Relaxed structures from a DFT study of a vacancy on C's site in SiC (P63mc); 4H polytype, quasi-cubic (k) C site

They can include metastable forms, forms that only their symmetry keeps from distorting, and reference structures, such as a clean host or a free molecule. Many lattices were held, and may come from another functional.

A supercell with the defect (35 C and 36 Si atoms, charge +2), relaxed in r2SCAN:
71
Lattice="9.228 0 0 4.614 7.9917 0 0 0 10.0714" pbc="T T T"
C 3.067 0.009 1.88
C 6.159 0.011 1.878
C 1.543 2.65 1.878
C 4.613 2.663 1.887
C 7.685 2.651 1.88
C 3.088 5.33 1.88
C 6.137 5.329 1.878
C 9.227 5.327 1.886
Si 3.085 1.781 2.531
Si 6.141 1.781 2.531
Si 4.613 4.428 2.531
Si 7.699 4.446 2.533
Si 10.754 4.445 2.533
Si 9.228 7.091 2.533
Si 9.227 1.881 2.562
Si 6.243 7.05 2.562
Si 12.211 7.05 2.562
C 3.077 1.776 4.414
C 6.149 1.776 4.414
C 9.227 1.771 4.411
C 4.613 4.437 4.414
C 7.689 4.439 4.414
C 10.765 4.439 4.414
C 6.147 7.105 4.411
C 9.227 7.103 4.414
C 12.307 7.106 4.411
Si -0.001 -0.001 5.039
Si 3.085 0.011 5.043
Si 6.142 0.011 5.044
Si 1.552 2.666 5.044
Si 4.613 2.663 5.044
Si 7.674 2.666 5.043
Si 3.08 5.313 5.043
Si 6.146 5.313 5.044
Si 9.227 5.327 5.046
C -0.001 -0.001 6.921
C 4.613 2.663 6.927
C 7.691 2.664 6.925
C 10.764 2.664 6.927
C 6.152 5.328 6.927
C 9.227 5.327 6.925
C 12.302 5.328 6.925
C 7.689 7.99 6.925
C 10.765 7.99 6.927
Si 1.544 0.89 7.532
Si 7.683 0.891 7.532
Si 4.613 6.208 7.532
Si 4.613 0.891 7.554
Si 3.078 3.55 7.554
Si 6.149 3.549 7.554
Si 9.227 3.555 7.552
Si 7.692 6.213 7.552
Si 10.762 6.213 7.552
C 4.613 0.888 9.449
C 3.076 3.551 9.449
C 6.151 3.55 9.449
C 9.227 3.552 9.447
C 7.69 6.215 9.447
C 10.764 6.215 9.447
C 1.544 0.891 9.459
C 7.683 0.891 9.459
C 4.613 6.208 9.459
Si -0.001 -0.001 9.885
Si 4.613 2.663 10.07
Si 7.692 2.677 10.06
Si 10.763 2.677 10.059
Si 6.164 5.322 10.059
Si 9.227 5.327 10.064
Si 12.29 5.323 10.06
Si 7.7 7.982 10.06
Si 10.755 7.983 10.059

A supercell with the defect (127 C and 128 Si atoms, charge +2), relaxed in r2SCAN:
255
Lattice="12.304 0 0 6.152 10.6556 0 0 0 20.1428" pbc="T T T"
C 3.063 0.011 1.877
C 6.151 0.005 1.884
C 9.239 0.011 1.878
C 1.54 2.648 1.878
C 4.613 2.664 1.886
C 7.691 2.664 1.887
C 10.765 2.651 1.88
C 3.079 5.325 1.884
C 6.153 5.328 1.887
C 9.226 5.327 1.885
C 12.303 5.326 1.885
C 4.628 7.996 1.879
C 7.678 7.997 1.88
C 10.764 7.991 1.885
C 13.843 7.992 1.885
Si 3.088 1.784 2.529
Si 6.153 1.781 2.524
Si 9.218 1.785 2.529
Si 4.618 4.439 2.524
Si 7.689 4.44 2.524
Si 10.766 4.454 2.526
Si 13.839 4.456 2.528
Si 6.154 7.091 2.529
Si 9.24 7.097 2.526
Si 12.304 7.104 2.523
Si 15.367 7.099 2.529
Si 10.778 9.756 2.529
Si 13.832 9.758 2.529
Si 12.305 1.884 2.564
Si 7.783 9.715 2.563
Si 16.831 9.718 2.559
C 3.08 1.779 4.412
C 6.154 1.778 4.413
C 9.227 1.779 4.412
C 12.305 1.771 4.41
C 4.616 4.441 4.413
C 7.692 4.441 4.412
C 10.768 4.44 4.411
C 13.843 4.44 4.412
C 6.154 7.102 4.412
C 9.229 7.106 4.411
C 12.306 7.105 4.412
C 15.382 7.106 4.412
C 7.686 9.772 4.41
C 10.766 9.769 4.412
C 13.845 9.769 4.412
C 16.924 9.772 4.41
Si 3.089 0.011 5.048
Si 6.153 0.004 5.045
Si 9.216 0.011 5.048
Si 1.554 2.67 5.048
Si 4.62 2.668 5.045
Si 7.685 2.668 5.045
Si 10.75 2.671 5.048
Si 3.08 5.327 5.045
Si 6.153 5.322 5.045
Si 9.226 5.327 5.044
Si 12.304 5.33 5.046
Si 4.617 7.976 5.048
Si 7.688 7.975 5.048
Si 10.768 7.991 5.046
Si 13.841 7.991 5.046
Si 0 0 5.052
C 0 0 6.92
C 3.074 -0.001 6.923
C 6.152 -0.001 6.924
C 9.23 -0.001 6.923
C 1.536 2.663 6.923
C 4.614 2.664 6.924
C 7.69 2.664 6.924
C 10.767 2.663 6.923
C 3.075 5.328 6.924
C 6.152 5.328 6.924
C 9.228 5.328 6.924
C 12.304 5.328 6.924
C 4.614 7.993 6.923
C 7.69 7.993 6.923
C 10.766 7.991 6.924
C 13.842 7.992 6.925
Si 1.538 0.888 7.561
Si 4.615 0.888 7.56
Si 7.687 0.888 7.56
Si 10.764 0.888 7.561
Si 3.077 3.552 7.56
Si 6.151 3.551 7.561
Si 9.225 3.552 7.56
Si 12.303 3.553 7.56
Si 4.613 6.213 7.56
Si 7.689 6.213 7.56
Si 10.765 6.215 7.561
Si 13.841 6.215 7.561
Si 6.151 8.877 7.561
Si 9.229 8.878 7.56
Si 12.303 8.879 7.561
Si 15.377 8.878 7.56
C 1.535 0.886 9.448
C 4.611 0.886 9.448
C 7.688 0.886 9.448
C 10.764 0.886 9.448
C 3.073 3.55 9.448
C 6.15 3.55 9.449
C 9.226 3.55 9.448
C 12.302 3.55 9.448
C 4.612 6.214 9.448
C 7.688 6.214 9.448
C 10.764 6.214 9.449
C 13.84 6.214 9.449
C 6.15 8.878 9.448
C 9.226 8.878 9.448
C 12.302 8.878 9.449
C 15.378 8.878 9.448
Si -0.001 -0.001 10.074
Si 1.537 2.663 10.074
Si 4.613 2.663 10.074
Si 7.689 2.663 10.074
Si 10.765 2.663 10.074
Si 6.151 5.327 10.074
Si 9.227 5.327 10.074
Si 12.303 5.327 10.074
Si 15.378 5.327 10.074
Si 4.612 7.99 10.073
Si 7.689 7.99 10.074
Si 10.765 7.99 10.074
Si 13.84 7.991 10.074
Si 9.227 10.654 10.074
Si 12.303 10.654 10.074
Si 15.378 10.654 10.073
C 0 0 11.96
C 3.076 0 11.959
C 6.152 0 11.96
C 9.228 0 11.959
C 1.538 2.664 11.959
C 4.614 2.664 11.959
C 7.69 2.664 11.959
C 10.766 2.664 11.959
C 3.076 5.327 11.96
C 6.152 5.328 11.959
C 9.227 5.327 11.96
C 12.304 5.327 11.96
C 4.614 7.991 11.959
C 7.69 7.991 11.959
C 10.765 7.992 11.96
C 13.842 7.992 11.96
Si 3.077 1.777 12.587
Si 6.153 1.777 12.588
Si 9.228 1.777 12.587
Si 12.304 1.777 12.586
Si 4.615 4.44 12.588
Si 7.69 4.44 12.588
Si 10.766 4.441 12.587
Si 13.843 4.441 12.587
Si 6.153 7.104 12.587
Si 9.229 7.104 12.587
Si 12.305 7.104 12.588
Si 15.38 7.104 12.588
Si 7.691 9.768 12.586
Si 10.767 9.768 12.587
Si 13.842 9.768 12.588
Si 16.918 9.768 12.586
C 3.078 1.778 14.484
C 6.154 1.778 14.484
C 9.23 1.778 14.484
C 12.306 1.778 14.484
C 4.616 4.442 14.484
C 7.692 4.442 14.484
C 10.768 4.442 14.484
C 13.844 4.442 14.484
C 6.154 7.105 14.484
C 9.23 7.105 14.484
C 12.306 7.106 14.483
C 15.382 7.105 14.484
C 7.692 9.769 14.484
C 10.768 9.769 14.484
C 13.844 9.769 14.484
C 16.919 9.769 14.484
Si 0.001 0.001 15.091
Si 3.079 0.001 15.098
Si 6.153 0.002 15.101
Si 9.228 0.001 15.098
Si 1.54 2.666 15.098
Si 4.616 2.665 15.101
Si 7.69 2.666 15.102
Si 10.766 2.666 15.098
Si 3.078 5.328 15.101
Si 6.153 5.328 15.102
Si 9.228 5.328 15.102
Si 12.305 5.33 15.101
Si 4.615 7.991 15.098
Si 7.691 7.991 15.098
Si 10.768 7.992 15.101
Si 13.843 7.992 15.101
C 0 0 16.995
C 3.078 0 16.996
C 6.152 0 16.995
C 9.227 0 16.996
C 1.538 2.666 16.996
C 4.615 2.664 16.995
C 7.69 2.665 16.995
C 10.766 2.666 16.996
C 3.076 5.328 16.995
C 6.153 5.328 16.995
C 9.228 5.328 16.995
C 12.304 5.329 16.994
C 4.613 7.991 16.996
C 7.692 7.991 16.996
C 10.767 7.992 16.994
C 13.842 7.992 16.994
Si 1.544 0.891 17.594
Si 4.617 0.89 17.618
Si 7.686 0.89 17.618
Si 10.759 0.892 17.594
Si 3.079 3.553 17.618
Si 6.151 3.551 17.62
Si 9.224 3.554 17.619
Si 12.303 3.556 17.616
Si 4.614 6.211 17.618
Si 7.69 6.211 17.619
Si 10.765 6.215 17.619
Si 13.842 6.215 17.619
Si 6.152 8.872 17.594
Si 9.231 8.877 17.616
Si 12.304 8.879 17.618
Si 15.376 8.877 17.616
C 1.541 0.89 19.528
C 4.611 0.887 19.519
C 7.689 0.887 19.519
C 10.758 0.891 19.529
C 3.074 3.549 19.519
C 9.226 3.55 19.52
C 6.15 3.55 19.519
C 12.302 3.552 19.517
C 4.613 6.214 19.519
C 7.688 6.214 19.52
C 10.764 6.214 19.518
C 13.841 6.214 19.518
C 6.151 8.87 19.529
C 9.228 8.877 19.517
C 12.302 8.878 19.518
C 15.377 8.878 19.517
Si 6.15 10.654 19.952
Si 4.615 2.664 20.14
Si 7.687 2.664 20.14
Si 10.766 2.679 20.131
Si 13.84 2.678 20.129
Si 6.151 5.325 20.14
Si 9.229 5.328 20.138
Si 12.303 5.333 20.136
Si 15.378 5.328 20.135
Si 7.703 7.984 20.132
Si 10.77 7.988 20.136
Si 13.837 7.989 20.136
Si 16.904 7.984 20.13
Si 9.239 10.646 20.128
Si 15.366 10.647 20.129
Si 12.303 10.653 20.134

A supercell with the defect (35 C and 36 Si atoms, charge +2), relaxed in HSE06 with r2SCAN's correction to the forces for the k-mesh:
71
Lattice="9.2062 0 0 4.6031 7.9728 0 0 0 10.0483" pbc="T T T"
C 3.057 0.01 1.875
C 6.147 0.011 1.873
C 1.539 2.642 1.873
C 7.667 2.643 1.875
C 4.602 2.657 1.882
C 3.082 5.318 1.875
C 6.122 5.317 1.873
C 9.206 5.314 1.881
Si 3.081 1.779 2.524
Si 6.13 1.779 2.524
Si 4.605 4.42 2.524
Si 7.684 4.438 2.526
Si 10.732 4.436 2.526
Si 9.209 7.077 2.526
Si 9.208 1.876 2.556
Si 6.228 7.037 2.555
Si 12.19 7.038 2.555
C 3.076 1.779 4.403
C 6.141 1.779 4.403
C 9.212 1.772 4.4
C 4.609 4.433 4.403
C 7.678 4.436 4.403
C 10.746 4.435 4.402
C 6.138 7.095 4.4
C 9.212 7.093 4.402
C 12.285 7.096 4.4
Si 0.002 0.003 5.029
Si 3.081 0.014 5.03
Si 6.131 0.014 5.031
Si 1.551 2.663 5.031
Si 4.606 2.661 5.032
Si 7.66 2.664 5.03
Si 3.076 5.305 5.03
Si 6.135 5.305 5.031
Si 9.209 5.319 5.033
C 0 0 6.908
C 4.603 2.657 6.91
C 7.674 2.658 6.908
C 10.74 2.658 6.91
C 6.139 5.316 6.91
C 9.207 5.315 6.908
C 12.274 5.316 6.908
C 7.672 7.971 6.908
C 10.741 7.971 6.91
Si 1.54 0.887 7.515
Si 4.6 0.886 7.536
Si 7.662 0.888 7.515
Si 3.069 3.54 7.536
Si 6.133 3.539 7.535
Si 9.204 3.545 7.534
Si 4.6 6.19 7.515
Si 7.673 6.197 7.534
Si 10.735 6.197 7.534
C 1.535 0.884 9.437
C 4.596 0.881 9.427
C 7.658 0.885 9.437
C 3.063 3.538 9.427
C 6.13 3.537 9.426
C 9.2 3.539 9.424
C 4.596 6.187 9.437
C 7.666 6.195 9.424
C 10.733 6.195 9.424
Si 13.806 7.97 9.848
Si 4.599 2.655 10.046
Si 7.671 2.669 10.036
Si 10.735 2.669 10.036
Si 6.147 5.308 10.035
Si 9.203 5.313 10.04
Si 12.258 5.308 10.037
Si 7.679 7.961 10.036
Si 10.726 7.962 10.036

A supercell with the defect (35 C and 36 Si atoms, charge +2), relaxed in PBEsol with r2SCAN's correction to the forces for the k-mesh:
71
Lattice="9.2371 0 0 4.6185 7.9995 0 0 0 10.0796" pbc="T T T"
C 3.07 0.01 1.88
C 6.166 0.011 1.878
C 1.545 2.652 1.877
C 4.618 2.666 1.886
C 7.692 2.653 1.879
C 3.092 5.334 1.88
C 6.143 5.333 1.878
C 9.237 5.332 1.886
Si 3.092 1.785 2.531
Si 6.15 1.786 2.531
Si 4.62 4.434 2.532
Si 7.71 4.453 2.534
Si 10.767 4.451 2.534
Si 9.24 7.1 2.534
Si 9.239 1.876 2.559
Si 6.244 7.063 2.56
Si 12.233 7.063 2.56
C 3.087 1.785 4.416
C 6.162 1.785 4.416
C 9.244 1.778 4.413
C 4.625 4.448 4.416
C 7.704 4.451 4.417
C 10.783 4.45 4.417
C 6.159 7.12 4.413
C 9.244 7.117 4.417
C 12.328 7.12 4.413
Si 0.003 0.004 5.047
Si 3.091 0.015 5.045
Si 6.152 0.015 5.046
Si 1.557 2.672 5.046
Si 4.621 2.67 5.047
Si 7.686 2.673 5.045
Si 3.087 5.323 5.045
Si 6.155 5.324 5.046
Si 9.24 5.337 5.049
C 0 0 6.93
C 1.538 2.666 6.932
C 4.619 2.666 6.931
C 7.7 2.666 6.93
C 6.159 5.334 6.932
C 9.238 5.333 6.929
C 12.316 5.334 6.93
C 7.697 7.998 6.93
C 10.778 7.998 6.932
Si 1.543 0.889 7.541
Si 7.69 0.89 7.541
Si 4.616 6.213 7.541
Si 4.616 0.889 7.558
Si 3.08 3.552 7.558
Si 6.153 3.551 7.558
Si 9.235 3.557 7.557
Si 7.699 6.217 7.557
Si 10.771 6.218 7.557
C 1.54 0.887 9.468
C 4.611 0.884 9.454
C 7.684 0.888 9.468
C 3.073 3.55 9.454
C 6.15 3.549 9.454
C 9.23 3.551 9.453
C 4.611 6.208 9.468
C 7.691 6.216 9.453
C 10.768 6.216 9.453
Si 13.852 7.997 9.906
Si 4.614 2.664 10.076
Si 7.695 2.679 10.067
Si 10.771 2.678 10.066
Si 6.167 5.325 10.066
Si 9.233 5.331 10.07
Si 12.298 5.325 10.067
Si 7.705 7.988 10.067
Si 10.761 7.989 10.066
